Relaxed structures: Fm-3m NaBr(100) on P4/nmm BaZrN2(001)

1 cell of NaBr(100) on 1 of BaZrN2(001), with [01-1] along [100]; the film is strained by −0.1% and −0.1% in the plane and +0.2% along its normal. The learned potential PET-MAD placed the film on the substrate, for up to three pairs of terminations. DFT then relaxed up to 6 Å on each side of the interface, with the rest of the substrate held and the rest of the film rigid, and the same atoms of each slab alone.

The interface (6 Ba, 7 Br, 12 N, 7 Na and 6 Zr atoms), relaxed in r2SCAN+rVV10:
38
Lattice="4.1627 0 0 0 4.1627 0 0 0 57.6" pbc="T T F"
Ba 0.007 2.078 6.994
N 2.077 4.157 7.342
Zr 2.082 4.161 9.318
N 2.081 2.079 10.055
N 0.002 4.159 10.052
Zr 0 2.081 10.776
N 0 2.081 12.765
Ba 2.081 0 12.948
Ba 0 2.081 15.493
N 2.081 0 15.675
Zr 2.081 0 17.667
N 0 0 18.401
N 2.081 2.081 18.401
Zr 0 2.081 19.135
N 0 2.081 21.127
Ba 2.081 0 21.309
Ba 0 2.081 23.854
N 2.081 0 24.037
Zr 2.081 0 26.027
N 4.162 0 26.764
N 2.081 2.081 26.764
Zr 4.162 2.081 27.503
N 4.162 2.082 29.481
Ba 2.081 0 29.626
Na 4.161 2.082 32.287
Br 2.08 0.001 32.764
Br 4.16 2.082 35.565
Na 2.079 0.001 35.688
Br 2.078 0.001 38.578
Na 4.16 2.083 38.578
Na 2.078 0.001 41.531
Br 4.16 2.083 41.531
Br 2.078 0.001 44.483
Na 4.16 2.083 44.483
Br 4.16 2.079 47.419
Na 2.087 0.004 47.456
Na 0 2.079 50.319
Br 2.08 4.159 50.449

The strained slab of Fm-3m NaBr(100) alone (7 Br and 7 Na atoms), relaxed in r2SCAN+rVV10:
14
Lattice="4.1627 0 0 0 4.1627 0 0 0 32" pbc="T T F"
Br 2.083 4.152 7.084
Na 0.003 2.071 7.223
Br 0 2.071 10.116
Na 2.081 4.153 10.074
Na 4.161 2.077 13.045
Br 2.08 4.158 13.045
Br 4.161 2.077 15.998
Na 2.08 4.158 15.998
Na 4.161 2.077 18.95
Br 2.08 4.158 18.95
Br 4.161 2.074 21.885
Na 2.088 4.16 21.922
Na 0.001 2.073 24.786
Br 2.081 4.152 24.916
